Relaxed point defects in Si6Ge (C2)

Each is one defect in a periodic cell, named by the atoms that it adds and removes. Nearby atoms may have rearranged, and its site needn't be the most stable one. Unless it was free, the lattice is the bulk crystal's, which may come from another functional.

One Si vacancy (Ge12Si71, charge -1, atomic moments summing to 0.4 μB), loosely relaxed in r2SCAN:
83
Lattice="1.2267 5.3736 -8.662 -1.2267 5.3736 8.662 18.6787 2.6868 -0.0008" pbc="T T T"
Si 11.851 7.11 -8.195
Si 3.712 5.739 -7.494
Si 1.842 4.41 -6.875
Ge 7.617 6.661 -6.495
Si 18.674 8.407 -6.205
Si 4.31 7.193 -5.702
Si 16.829 7.058 -5.518
Si 9.556 7.748 -5.532
Si 6.85 4.813 -5.006
Si 14.966 8.407 -4.887
Si 11.253 6.43 -4.642
Si 0.658 7.077 -4.383
Si 8.624 3.77 -3.863
Si 4.981 5.765 -3.882
Si 8.569 9.03 -3.836
Si 17.547 5.721 -3.72
Si 13.096 7.524 -3.708
Si 3.118 4.394 -3.278
Si 15.711 4.406 -3.132
Si 15.722 9.791 -3.12
Si 10.338 5.083 -2.967
Si 1.277 5.722 -2.548
Si 13.922 5.727 -2.408
Si 13.92 11.097 -2.398
Ge 12.317 3.935 -2.193
Ge 12.31 9.308 -2.191
Ge 7.8 2.747 -1.853
Si 18.117 7.075 -1.88
Ge 7.691 7.888 -1.85
Ge 5.405 6.653 -1.644
Si 3.728 3.12 -1.393
Si 3.668 8.343 -1.356
Si 16.265 8.417 -1.25
Si 9.28 6.204 -1.19
Si 1.915 1.734 -0.687
Si 1.807 7.086 -0.691
Si 14.5 6.99 -0.537
Si 14.504 12.365 -0.531
Si 8.023 9.777 -0.352
Si 7.948 4.565 -0.124
Si 12.609 2.884 -0.047
Si 0.045 3.037 -0.042
Si 12.611 8.261 -0.046
Si 6.061 10.969 0.031
Si 18.672 11.121 -0.045
Si 4.437 4.672 0.226
Si 10.63 7.137 0.491
Si 4.225 9.634 0.499
Si 16.88 4.375 0.61
Si 16.857 9.752 0.62
Si 2.511 5.767 1.136
Si 15.053 5.695 1.303
Si 15.034 11.07 1.316
Si 9.4 3.547 1.412
Si 9.347 8.917 1.417
Ge 13.124 4.323 1.832
Si 0.656 4.406 1.781
Ge 13.1 9.701 1.833
Ge 6.559 6.41 2.018
Ge 10.884 5.331 2.088
Ge 10.85 10.692 2.077
Si 4.884 3.211 2.185
Si 4.939 8.326 2.298
Si 17.467 8.398 2.445
Si 3.073 7.103 3.032
Si 15.603 7.063 3.13
Si 8.287 7.728 3.149
Si 1.233 3.07 3.62
Si 1.226 8.419 3.593
Si 5.663 4.834 3.697
Si 13.723 8.397 3.764
Si 10.011 6.417 4.017
Si -0.555 7.052 4.281
Si 3.791 5.743 4.829
Si 16.318 5.751 4.943
Si 11.857 7.511 4.961
Si 1.95 4.36 5.459
Si 9.078 5.033 5.67
Si 0.108 5.732 6.133
Ge 4.371 7.037 6.801
Si 16.907 7.108 6.779
Si 8.042 6.235 7.405
Si 15.04 8.424 7.405

One Si vacancy (Ge12Si71, charge -3, atomic moments summing to 0.4 μB), loosely relaxed in r2SCAN:
83
Lattice="1.2267 5.3736 -8.662 -1.2267 5.3736 8.662 18.6787 2.6868 -0.0008" pbc="T T T"
Si 11.833 7.103 -8.213
Si 3.717 5.767 -7.473
Si 1.86 4.41 -6.853
Ge 7.605 6.649 -6.456
Si 18.68 8.403 -6.199
Si 4.311 7.191 -5.655
Si 9.561 7.762 -5.564
Si 16.821 7.058 -5.527
Si 6.831 4.842 -4.944
Si 14.959 8.413 -4.904
Si 11.236 6.431 -4.64
Si 0.668 7.073 -4.368
Si 8.633 3.77 -3.876
Si 8.596 9.062 -3.873
Si 4.974 5.815 -3.829
Si 17.54 5.731 -3.716
Si 13.105 7.506 -3.72
Si 3.156 4.389 -3.23
Si 15.716 4.401 -3.127
Si 15.723 9.793 -3.126
Si 10.3 5.105 -2.943
Si 1.305 5.721 -2.527
Si 13.918 5.711 -2.408
Si 13.918 11.1 -2.409
Ge 12.29 3.931 -2.209
Ge 12.323 9.296 -2.213
Ge 7.856 2.68 -1.9
Si 18.127 7.084 -1.871
Ge 7.675 7.923 -1.925
Ge 5.438 6.72 -1.61
Si 3.807 3.151 -1.324
Si 3.679 8.378 -1.349
Si 9.131 6.138 -1.172
Si 16.26 8.416 -1.249
Si 1.955 1.769 -0.673
Si 1.864 7.059 -0.653
Si 14.487 6.985 -0.537
Si 14.502 12.364 -0.536
Si 8.024 9.762 -0.382
Si 7.675 4.447 -0.196
Si 12.596 2.872 -0.06
Si 12.566 8.23 -0.065
Si 0.064 3.054 -0.024
Si 0.032 8.413 -0.023
Si 6.074 10.971 0.049
Si 4.762 4.66 0.258
Si 10.558 7.11 0.446
Si 4.222 9.656 0.529
Si 16.89 4.381 0.617
Si 16.866 9.753 0.62
Si 2.652 5.701 1.129
Si 9.3 3.542 1.301
Si 15.044 5.691 1.307
Si 15.026 11.056 1.308
Si 9.325 8.906 1.4
Ge 13.084 4.328 1.816
Si 0.707 4.438 1.786
Ge 13.078 9.683 1.818
Ge 10.809 5.305 2.038
Ge 6.48 6.509 1.967
Ge 10.825 10.684 2.065
Si 4.87 3.181 2.227
Si 4.905 8.377 2.374
Si 17.488 8.402 2.446
Si 3.066 7.088 3.044
Si 15.616 7.066 3.13
Si 8.247 7.745 3.132
Si 1.229 3.079 3.634
Si 1.239 8.419 3.629
Si 5.673 4.869 3.679
Si 13.728 8.397 3.761
Si 9.994 6.434 3.981
Si -0.563 7.068 4.289
Si 3.793 5.728 4.838
Si 11.848 7.507 4.938
Si 16.329 5.75 4.952
Si 1.935 4.379 5.476
Si 9.114 5.03 5.632
Si 0.114 5.763 6.148
Ge 4.394 7.017 6.792
Si 16.932 7.102 6.798
Si 8.076 6.188 7.371
Si 15.054 8.415 7.414

One interstitial Ge atom (Ge13Si72, charge +2), relaxed in r2SCAN:
85
Lattice="1.2267 5.3736 -8.662 -1.2267 5.3736 8.662 18.6787 2.6868 -0.0008" pbc="T T T"
Si 3.661 5.729 -7.414
Si 1.825 4.375 -6.802
Ge 14.04 6.886 -6.579
Ge 7.573 6.601 -6.44
Si 18.675 8.41 -6.179
Si 9.516 7.755 -5.618
Si 4.206 7.083 -5.531
Si 16.838 7.075 -5.478
Si 6.795 4.822 -4.925
Si 15.011 8.528 -4.819
Si 11.233 6.448 -4.723
Si 0.625 7.046 -4.317
Si 8.626 3.752 -3.952
Si 8.623 9.116 -3.954
Si 4.949 5.719 -3.754
Si 17.516 5.73 -3.666
Si 13.096 7.532 -3.741
Si 3.104 4.362 -3.139
Si 15.702 4.395 -3.114
Si 10.326 5.079 -3.075
Si 15.738 9.848 -3.015
Si 1.266 5.707 -2.48
Si 13.918 5.723 -2.44
Si 13.878 11.105 -2.39
Ge 12.291 3.945 -2.307
Ge 12.281 9.313 -2.243
Ge 7.799 2.638 -2.018
Ge 7.787 7.996 -2.036
Ge 5.553 6.998 -1.808
Si 18.107 7.071 -1.828
Si 3.652 3.013 -1.304
Si 9.271 6.217 -1.342
Si 3.646 8.382 -1.306
Si 16.256 8.409 -1.213
Si 1.844 1.679 -0.618
Si 1.839 7.038 -0.626
Si 14.491 6.975 -0.559
Si 14.486 12.375 -0.532
Si 8.022 4.423 -0.419
Si 7.999 9.792 -0.443
Si 12.594 2.96 -0.12
Si 12.568 8.204 -0.139
Si 0.015 3.036 0.012
Si 0.022 8.412 0.007
Si 6.054 5.575 0.079
Si 6.043 10.95 0.074
Si 10.583 1.759 0.37
Si 10.598 7.082 0.385
Si 4.184 4.288 0.553
Si 16.863 4.367 0.638
Si 4.176 9.66 0.553
Si 16.899 9.711 0.652
Si 2.436 5.726 1.249
Si 9.34 3.545 1.321
Si 15.063 5.72 1.301
Si 9.272 8.827 1.27
Si 15.055 11.044 1.316
Ge 13.099 4.42 1.822
Ge 13.095 9.54 1.79
Si 0.593 4.381 1.861
Ge 10.818 5.322 2.014
Ge 10.72 10.6 1.996
Ge 6.335 6.6 2.229
Si 4.764 3.03 2.424
Si 4.76 8.407 2.425
Si 17.439 8.399 2.52
Si 2.978 7.083 3.131
Si 8.278 7.735 3.068
Si 15.599 7.049 3.156
Si 1.176 3.046 3.702
Si 5.567 4.818 3.737
Si 1.176 8.419 3.706
Si 13.733 8.37 3.791
Si 10.011 6.441 3.939
Si -0.601 7.057 4.354
Si 3.723 5.719 4.91
Si 11.849 7.495 4.92
Si 16.316 5.753 4.978
Si 1.875 4.363 5.524
Si 9.11 5.062 5.575
Si 0.046 5.721 6.193
Si 16.89 7.077 6.829
Ge 4.333 7.004 6.852
Si 8.045 6.201 7.303
Si 15.04 8.419 7.433

One interstitial Ge atom (Ge13Si72, charge -2), loosely relaxed in r2SCAN:
85
Lattice="1.2267 5.3736 -8.662 -1.2267 5.3736 8.662 18.6787 2.6868 -0.0008" pbc="T T T"
Si 11.808 7.11 -8.29
Si 3.657 5.734 -7.39
Si 1.79 4.402 -6.786
Ge 7.565 6.634 -6.423
Si 18.626 8.417 -6.168
Si 9.518 7.787 -5.614
Si 4.191 7.108 -5.513
Si 16.791 7.061 -5.49
Si 6.769 4.858 -4.912
Si 14.949 8.446 -4.862
Si 11.247 6.483 -4.754
Si 19.277 9.743 -4.314
Si 8.612 3.824 -3.946
Si 8.637 9.153 -3.944
Si 13.075 7.549 -3.761
Si 17.534 5.743 -3.668
Si 4.93 5.752 -3.731
Si 3.092 4.389 -3.115
Si 15.701 4.422 -3.12
Si 10.341 5.13 -3.096
Si 15.743 9.689 -3.026
Si 13.93 11.05 -2.557
Si 1.238 5.725 -2.464
Si 13.892 5.739 -2.453
Ge 12.286 3.93 -2.374
Ge 12.3 9.319 -2.256
Ge 7.806 2.666 -2.029
Ge 7.801 8.029 -2.015
Ge 5.558 7.032 -1.788
Si 18.112 7.044 -1.797
Si 3.661 3.026 -1.292
Si 9.299 6.255 -1.331
Si 3.631 8.394 -1.279
Si 16.272 8.377 -1.129
Si 14.446 12.28 -0.652
Si 1.874 1.677 -0.602
Si 1.805 7.063 -0.609
Si 14.448 6.958 -0.533
Si 8.038 4.456 -0.418
Si 8.015 9.821 -0.416
Si 12.512 2.806 -0.297
Si 12.591 8.279 -0.086
Si 0.055 3.014 0.027
Si 18.649 11.103 0.035
Si 6.067 5.598 0.094
Si 6.05 10.97 0.086
Si 10.604 7.135 0.411
Si 4.187 4.32 0.564
Si 16.854 4.395 0.63
Si 4.179 9.685 0.571
Si 16.839 9.729 0.72
Si 9.348 3.534 1.298
Si 2.425 5.743 1.258
Si 15.019 5.704 1.325
Si 9.346 8.939 1.312
Si 15.004 11.108 1.291
Ge 14.004 3.475 1.365
Ge 13.11 9.697 1.801
Si 0.595 4.388 1.87
Ge 10.78 5.324 1.993
Ge 10.856 10.709 1.992
Ge 6.345 6.644 2.247
Si 4.751 3.062 2.442
Si 4.747 8.429 2.448
Si 17.464 8.418 2.559
Ge 13.007 5.404 3
Si 2.961 7.109 3.146
Si 8.266 7.837 3.063
Si 15.601 7.068 3.162
Si 1.155 3.058 3.723
Si 1.159 8.446 3.729
Si 13.739 8.424 3.75
Si 5.57 4.848 3.753
Si 9.941 6.482 3.898
Si -0.593 7.057 4.399
Si 11.858 7.501 4.829
Si 3.713 5.74 4.922
Si 16.263 5.731 4.998
Si 1.869 4.369 5.546
Si 9.118 5.109 5.59
Si 0.039 5.709 6.226
Si 16.845 7.08 6.84
Ge 4.345 7.036 6.859
Si 8.029 6.236 7.319
Si 14.978 8.423 7.427

One interstitial Ge atom (Ge13Si72, charge -4), loosely relaxed in r2SCAN:
85
Lattice="1.2267 5.3736 -8.662 -1.2267 5.3736 8.662 18.6787 2.6868 -0.0008" pbc="T T T"
Si 3.656 5.715 -7.383
Si 1.819 4.34 -6.792
Ge 7.58 6.624 -6.38
Si 18.668 8.386 -6.193
Si 9.555 7.792 -5.656
Si 16.838 7.014 -5.567
Si 4.176 7.059 -5.502
Si 15.002 8.391 -4.975
Si 6.807 4.907 -4.82
Si 11.285 6.451 -4.809
Si 0.622 7.003 -4.324
Si 8.648 3.797 -3.939
Si 8.651 9.105 -3.935
Si 13.125 7.513 -3.836
Si 17.531 5.727 -3.724
Si 4.93 5.754 -3.695
Si 15.727 4.377 -3.177
Si 15.735 9.733 -3.173
Si 3.116 4.343 -3.079
Si 10.4 5.101 -3.115
Si 1.273 5.701 -2.455
Si 13.942 5.725 -2.524
Si 13.955 11.079 -2.496
Ge 12.354 3.929 -2.339
Ge 12.349 9.288 -2.319
Ge 7.838 2.496 -2.123
Ge 7.846 7.981 -1.973
Si 18.121 7.032 -1.854
Ge 5.564 7.015 -1.746
Si 9.291 6.165 -1.323
Si 16.279 8.397 -1.286
Si 3.682 3.01 -1.22
Si 3.642 8.371 -1.211
Si 1.85 1.65 -0.602
Si 7.96 4.334 -0.589
Si 1.833 7.006 -0.583
Si 14.515 6.963 -0.628
Si 14.497 12.341 -0.613
Si 8.099 9.787 -0.389
Si 12.632 2.916 -0.169
Si 12.632 8.24 -0.158
Si 0.026 3.018 0.007
Si 0.01 8.391 0.001
Si 6.102 10.915 0.146
Si 6.102 5.65 0.165
Si 10.653 1.808 0.31
Si 10.631 7.116 0.379
Si 4.22 4.335 0.622
Si 16.883 4.323 0.602
Si 4.203 9.649 0.647
Si 16.867 9.701 0.602
Si 9.319 3.579 1.215
Si 15.072 5.68 1.229
Si 15.058 11.056 1.238
Si 2.429 5.722 1.304
Si 9.481 8.966 1.325
Ge 8.161 6.099 1.442
Ge 13.163 4.307 1.749
Ge 13.14 9.675 1.727
Si 0.59 4.352 1.872
Ge 10.947 10.781 1.899
Ge 10.901 5.3 1.976
Si 4.732 3.013 2.478
Si 17.439 8.398 2.469
Ge 6.001 6.552 2.567
Si 4.688 8.482 2.612
Si 8.368 7.901 3.043
Si 15.605 7.022 3.085
Si 2.941 7.045 3.208
Si 1.158 3.036 3.739
Si 13.763 8.404 3.69
Si 1.16 8.414 3.755
Si 5.454 4.715 3.929
Si 10.048 6.492 3.891
Si -0.61 7.015 4.343
Si 16.3 5.721 4.925
Si 11.923 7.492 4.861
Si 3.63 5.679 5.018
Si 9.16 5.071 5.531
Si 1.808 4.319 5.61
Si 0.003 5.711 6.212
Si 16.862 7.032 6.807
Ge 4.344 6.964 6.912
Si 8.126 6.169 7.292
Si 15.029 8.403 7.379

One interstitial Ge atom (Ge13Si72, charge +1, atomic moments summing to 0.4 μB), loosely relaxed in r2SCAN:
85
Lattice="1.2267 5.3736 -8.662 -1.2267 5.3736 8.662 18.6787 2.6868 -0.0008" pbc="T T T"
Si 11.807 7.116 -8.298
Si 3.67 5.722 -7.42
Si 1.835 4.373 -6.808
Ge 7.588 6.596 -6.445
Ge 13.695 7.073 -6.375
Si 18.686 8.397 -6.173
Si 9.535 7.757 -5.635
Si 4.209 7.078 -5.536
Si 16.855 7.063 -5.482
Si 6.803 4.816 -4.935
Si 15.079 8.501 -4.789
Si 11.256 6.456 -4.736
Si 0.624 7.049 -4.319
Si 8.635 3.745 -3.967
Si 8.639 9.114 -3.972
Si 4.954 5.709 -3.762
Si 17.53 5.73 -3.668
Si 13.115 7.536 -3.696
Si 3.103 4.357 -3.145
Si 15.712 4.397 -3.116
Si 10.344 5.069 -3.096
Si 15.743 9.851 -2.998
Si 1.266 5.706 -2.481
Si 13.929 5.721 -2.415
Si 13.893 11.123 -2.389
Ge 12.302 3.94 -2.298
Ge 12.295 9.329 -2.217
Ge 7.802 7.986 -2.059
Ge 7.802 2.632 -2.034
Ge 5.566 6.991 -1.819
Si 18.106 7.07 -1.825
Si 9.288 6.208 -1.361
Si 3.654 3.009 -1.308
Si 3.655 8.37 -1.31
Si 16.265 8.414 -1.189
Si 1.846 1.674 -0.621
Si 1.841 7.039 -0.627
Si 14.488 6.981 -0.536
Si 8.005 9.784 -0.467
Si 14.488 12.381 -0.522
Si 8.032 4.42 -0.432
Si 12.595 2.935 -0.127
Si 12.578 8.231 -0.095
Si 0.015 3.031 0.013
Si 0.019 8.403 0.01
Si 6.062 5.567 0.067
Si 6.054 10.942 0.065
Si 10.612 7.073 0.37
Si 4.188 4.285 0.549
Si 4.185 9.655 0.545
Si 16.866 4.357 0.644
Si 16.864 9.748 0.668
Si 2.435 5.72 1.245
Si 9.356 3.538 1.298
Si 15.062 5.707 1.315
Si 9.252 8.788 1.252
Si 15.016 11.08 1.335
Ge 13.095 4.386 1.832
Ge 13.071 9.655 1.798
Si 0.587 4.38 1.862
Ge 10.828 5.313 2
Ge 10.653 10.575 1.955
Ge 6.332 6.584 2.224
Si 4.77 3.021 2.419
Si 4.765 8.399 2.418
Si 17.433 8.407 2.509
Si 2.981 7.076 3.128
Si 8.275 7.712 3.06
Si 15.586 7.063 3.158
Si 1.179 3.044 3.701
Si 5.57 4.808 3.734
Si 1.178 8.412 3.7
Si 13.719 8.409 3.766
Si 10.025 6.436 3.927
Si -0.597 7.046 4.356
Si 3.727 5.71 4.906
Si 11.859 7.503 4.909
Si 16.315 5.761 4.98
Si 1.881 4.356 5.525
Si 9.124 5.058 5.565
Si 0.053 5.711 6.192
Ge 4.337 7.001 6.845
Si 16.894 7.077 6.835
Si 8.051 6.202 7.285
Si 15.037 8.414 7.43

One interstitial Ge atom (Ge13Si72, charge -1, atomic moments summing to 0.4 μB), loosely relaxed in r2SCAN:
85
Lattice="1.2267 5.3736 -8.662 -1.2267 5.3736 8.662 18.6787 2.6868 -0.0008" pbc="T T T"
Si 11.799 7.103 -8.283
Si 3.654 5.738 -7.394
Si 1.794 4.401 -6.792
Ge 7.569 6.638 -6.429
Si 18.629 8.415 -6.167
Si 9.52 7.788 -5.609
Si 16.797 7.049 -5.502
Si 4.195 7.109 -5.516
Si 6.776 4.859 -4.916
Si 14.957 8.405 -4.837
Si 11.24 6.475 -4.745
Si 19.283 9.748 -4.318
Si 8.607 3.815 -3.939
Si 8.632 9.152 -3.942
Si 17.532 5.742 -3.668
Si 4.937 5.751 -3.736
Si 13.062 7.535 -3.742
Si 3.094 4.39 -3.123
Si 15.695 4.427 -3.121
Si 10.336 5.121 -3.087
Si 15.74 9.709 -3.037
Si 1.244 5.726 -2.469
Si 13.924 11.053 -2.531
Ge 12.279 3.924 -2.354
Si 13.886 5.73 -2.436
Ge 12.289 9.321 -2.247
Ge 7.798 2.666 -2.02
Ge 7.799 8.028 -2.014
Ge 5.56 7.028 -1.792
Si 18.113 7.052 -1.808
Si 3.656 3.028 -1.297
Si 9.297 6.254 -1.326
Si 3.639 8.396 -1.286
Si 16.27 8.381 -1.15
Si 1.866 1.68 -0.609
Si 1.814 7.066 -0.615
Si 14.452 12.287 -0.64
Si 14.447 6.97 -0.535
Si 8.038 4.456 -0.413
Si 8.009 9.818 -0.414
Si 12.51 2.794 -0.281
Si 12.584 8.281 -0.086
Si 0.047 3.022 0.02
Si 18.656 11.103 0.025
Si 6.064 5.598 0.092
Si 6.046 10.971 0.083
Si 10.603 7.139 0.415
Si 4.184 4.319 0.56
Si 16.861 4.383 0.626
Si 4.175 9.685 0.568
Si 16.842 9.732 0.699
Si 9.352 3.535 1.303
Si 2.425 5.746 1.255
Si 15.057 5.733 1.322
Si 9.341 8.941 1.317
Si 15.005 11.091 1.288
Ge 14.032 3.492 1.372
Ge 13.1 9.7 1.802
Si 0.592 4.391 1.867
Ge 10.783 5.329 2.005
Ge 10.848 10.706 2.001
Ge 6.345 6.643 2.242
Si 4.753 3.062 2.436
Si 4.75 8.431 2.443
Si 17.459 8.423 2.545
Ge 13.025 5.369 3.004
Si 2.964 7.108 3.142
Si 8.262 7.833 3.066
Si 15.597 7.085 3.168
Si 1.161 3.062 3.716
Si 5.57 4.85 3.749
Si 1.162 8.446 3.722
Si 13.731 8.433 3.753
Si 9.938 6.484 3.911
Si -0.592 7.062 4.388
Si 11.856 7.499 4.842
Si 3.716 5.74 4.92
Si 16.268 5.734 4.989
Si 1.871 4.372 5.54
Si 9.109 5.109 5.596
Si 0.039 5.713 6.214
Si 16.852 7.079 6.832
Ge 4.34 7.035 6.858
Si 8.022 6.234 7.324
Si 14.985 8.419 7.42

One interstitial Ge atom (Ge13Si72, charge -3, atomic moments summing to 0.3 μB), loosely relaxed in r2SCAN:
85
Lattice="1.2267 5.3736 -8.662 -1.2267 5.3736 8.662 18.6787 2.6868 -0.0008" pbc="T T T"
Si 3.656 5.707 -7.406
Ge 7.584 6.618 -6.395
Si 18.666 8.381 -6.195
Si 9.556 7.785 -5.654
Si 16.831 7.02 -5.554
Si 4.176 7.056 -5.528
Si 14.994 8.392 -4.955
Si 6.801 4.884 -4.852
Si 11.288 6.452 -4.801
Si 0.619 7.009 -4.334
Si 8.642 3.805 -3.923
Si 8.657 9.104 -3.94
Si 13.12 7.513 -3.815
Si 4.932 5.748 -3.722
Si 17.526 5.722 -3.719
Si 15.719 4.379 -3.164
Si 15.73 9.742 -3.155
Si 3.116 4.346 -3.097
Si 10.401 5.105 -3.111
Si 1.27 5.699 -2.474
Si 13.936 5.723 -2.504
Si 13.947 11.082 -2.478
Ge 12.346 3.928 -2.321
Ge 12.344 9.29 -2.3
Ge 7.833 2.512 -2.096
Ge 7.855 7.982 -1.979
Si 18.117 7.037 -1.855
Ge 5.577 7.016 -1.78
Si 9.308 6.176 -1.328
Si 16.274 8.395 -1.271
Si 3.686 3.021 -1.238
Si 3.648 8.368 -1.244
Si 1.856 1.658 -0.613
Si 7.983 4.353 -0.565
Si 1.835 7.012 -0.608
Si 14.509 6.965 -0.61
Si 14.496 12.346 -0.596
Si 8.094 9.787 -0.394
Si 12.632 2.915 -0.154
Si 12.628 8.243 -0.14
Si 0.024 3.016 0.002
Si 0.012 8.387 -0.004
Si 6.103 5.654 0.137
Si 6.098 10.916 0.13
Si 10.663 1.792 0.319
Si 10.631 7.116 0.389
Si 4.225 4.341 0.617
Si 16.876 4.33 0.607
Si 4.203 9.644 0.617
Si 16.867 9.706 0.61
Si 9.341 3.564 1.226
Si 15.064 5.681 1.247
Si 2.424 5.722 1.278
Si 9.47 8.964 1.326
Si 15.056 11.057 1.254
Ge 8.163 6.088 1.457
Ge 13.139 9.678 1.745
Ge 13.158 4.305 1.767
Si 0.588 4.356 1.859
Si 0.594 9.714 1.859
Ge 10.946 10.775 1.915
Ge 10.903 5.3 1.985
Si 4.737 3.009 2.47
Si 17.436 8.393 2.472
Ge 6.038 6.541 2.589
Si 4.695 8.462 2.573
Si 15.6 7.027 3.1
Si 8.374 7.916 3.066
Si 2.945 7.045 3.183
Si 1.157 3.033 3.718
Si 1.162 8.408 3.74
Si 13.753 8.399 3.704
Si 5.449 4.697 3.931
Si 10.045 6.486 3.903
Si -0.611 7.019 4.339
Si 16.301 5.721 4.936
Si 11.912 7.495 4.876
Si 3.629 5.684 5.002
Si 9.156 5.07 5.541
Si 1.809 4.323 5.585
Si 0.007 5.71 6.204
Si 16.863 7.04 6.811
Ge 4.341 6.968 6.899
Si 8.125 6.174 7.299
Si 15.026 8.402 7.388

One interstitial Si atom (Ge12Si73, charge -2), loosely relaxed in r2SCAN:
85
Lattice="1.2267 5.3736 -8.662 -1.2267 5.3736 8.662 18.6787 2.6868 -0.0008" pbc="T T T"
Si 11.905 7.159 -8.247
Si 3.651 5.709 -7.414
Si 1.806 4.365 -6.826
Si 18.654 8.403 -6.205
Si 9.593 7.878 -5.649
Si 4.252 7.041 -5.54
Si 16.813 7.052 -5.549
Ge 7.482 6.669 -5.121
Si 14.969 8.423 -4.943
Si 6.659 4.511 -4.755
Si 11.237 6.479 -4.744
Si 0.623 7.043 -4.358
Si 8.649 3.677 -3.913
Si 8.654 9.159 -3.92
Si 13.095 7.537 -3.799
Si 4.903 5.669 -3.707
Si 17.519 5.738 -3.722
Si 15.7 4.412 -3.152
Si 15.709 9.779 -3.154
Si 3.044 4.343 -3.109
Si 10.31 5.116 -3.09
Si 1.235 5.722 -2.492
Si 13.903 5.747 -2.479
Si 13.921 11.123 -2.48
Ge 12.296 3.959 -2.284
Ge 12.332 9.328 -2.298
Ge 7.863 2.581 -1.972
Ge 7.819 8.048 -1.975
Si 18.088 7.065 -1.859
Ge 5.576 6.999 -1.79
Si 3.666 2.987 -1.303
Si 9.28 6.236 -1.317
Si 3.679 8.413 -1.282
Si 16.24 8.418 -1.27
Si 1.828 7.08 -0.653
Si 1.851 1.648 -0.638
Si 14.476 6.996 -0.592
Si 14.499 12.37 -0.596
Si 8.051 4.381 -0.374
Si 8.048 9.845 -0.368
Si 12.634 2.925 -0.125
Si 12.615 8.313 -0.138
Si 0.015 3.011 -0.028
Si 18.666 11.103 -0.035
Si 6.07 5.536 0.078
Si 6.098 11.033 0.115
Si 10.648 7.183 0.357
Si 4.146 4.295 0.556
Si 16.862 4.355 0.599
Si 4.228 9.706 0.589
Si 16.847 9.725 0.608
Si 6.75 2.272 1.183
Si 2.359 5.721 1.183
Si 9.509 3.638 1.305
Si 15.068 5.717 1.254
Si 9.39 8.938 1.324
Si 15.034 11.084 1.266
Si 0.571 4.346 1.831
Ge 13.169 4.342 1.767
Ge 13.11 9.709 1.78
Ge 10.971 5.413 1.961
Ge 10.872 10.724 2.012
Ge 6.389 6.59 2.214
Si 4.838 3.036 2.429
Si 4.73 8.304 2.385
Si 17.428 8.391 2.462
Si 8.332 7.759 3.036
Si 2.925 7.031 3.065
Si 15.581 7.056 3.11
Si 1.202 3.019 3.678
Si 5.608 4.846 3.726
Si 1.164 8.413 3.688
Si 13.734 8.422 3.719
Si 10.06 6.453 3.903
Si -0.608 7.031 4.319
Si 3.722 5.71 4.838
Si 16.291 5.736 4.922
Si 11.867 7.55 4.88
Si 1.889 4.346 5.508
Si 9.151 5.117 5.587
Si 0.043 5.694 6.16
Ge 4.353 6.968 6.786
Si 16.859 7.069 6.773
Si 8.131 6.224 7.376
Si 15.024 8.426 7.38

One interstitial Si atom (Ge12Si73, charge +1, atomic moments summing to 0.4 μB), loosely relaxed in r2SCAN:
85
Lattice="1.2267 5.3736 -8.662 -1.2267 5.3736 8.662 18.6787 2.6868 -0.0008" pbc="T T T"
Si 11.895 7.061 -8.298
Si 3.635 5.713 -7.431
Si 1.802 4.356 -6.814
Ge 7.562 6.559 -6.395
Si 18.646 8.378 -6.182
Si 9.566 7.703 -5.586
Si 16.808 7.028 -5.522
Si 4.17 7.059 -5.544
Si 6.783 4.771 -4.891
Si 14.965 8.39 -4.916
Si 11.317 6.4 -4.739
Si 19.282 9.716 -4.333
Si 8.652 3.74 -3.961
Si 8.646 9.114 -3.942
Si 4.933 5.699 -3.767
Si 17.506 5.714 -3.701
Si 13.114 7.503 -3.747
Si 3.088 4.347 -3.134
Si 15.698 4.376 -3.131
Si 10.364 5.06 -3.078
Si 15.699 9.757 -3.13
Si 1.25 5.695 -2.489
Si 13.914 5.704 -2.433
Si 13.909 11.08 -2.435
Ge 12.317 3.912 -2.244
Ge 12.321 9.28 -2.246
Ge 7.823 2.569 -2.066
Ge 7.823 8.004 -2.002
Ge 5.556 7.043 -1.872
Si 18.092 7.047 -1.852
Si 3.65 3.003 -1.294
Si 9.35 6.244 -1.341
Si 3.626 8.38 -1.301
Si 16.248 8.394 -1.253
Si 1.824 1.662 -0.638
Si 1.82 7.032 -0.634
Si 14.499 6.957 -0.559
Si 14.497 12.328 -0.559
Si 8.088 4.389 -0.52
Si 8.037 9.794 -0.399
Si 12.626 2.876 -0.097
Si 12.631 8.251 -0.097
Si 6.048 5.623 0.031
Si 18.675 5.702 -0.007
Si 18.668 11.072 -0.002
Si 6.06 10.94 0.09
Si 10.658 7.119 0.403
Si 4.17 9.668 0.549
Si 4.175 4.3 0.561
Si 16.851 4.336 0.626
Si 16.842 9.71 0.627
Si 2.411 5.724 1.246
Si 9.502 3.543 1.306
Si 15.046 5.679 1.294
Si 9.377 8.895 1.311
Si 15.033 11.052 1.3
Si 7.086 3.954 1.648
Ge 13.137 4.296 1.798
Si 0.573 4.358 1.847
Ge 13.125 9.665 1.796
Ge 10.93 5.347 2.015
Ge 10.884 10.658 1.987
Ge 6.351 6.625 2.244
Si 4.747 3.021 2.444
Si 4.729 8.412 2.421
Si 17.416 8.381 2.48
Si 8.327 7.747 3.05
Si 15.578 7.027 3.142
Si 2.967 7.07 3.135
Si 1.153 3.031 3.697
Si 1.161 8.404 3.7
Si 13.726 8.385 3.746
Si 5.563 4.825 3.77
Si 10.035 6.426 3.936
Si 18.059 9.717 4.327
Si 3.699 5.711 4.932
Si 11.866 7.497 4.913
Si 16.281 5.718 4.964
Si 1.85 4.35 5.519
Si 9.147 5.044 5.581
Si 0.018 5.697 6.173
Si 16.864 7.048 6.816
Ge 4.337 6.999 6.87
Si 8.083 6.188 7.32
Si 15.018 8.392 7.412
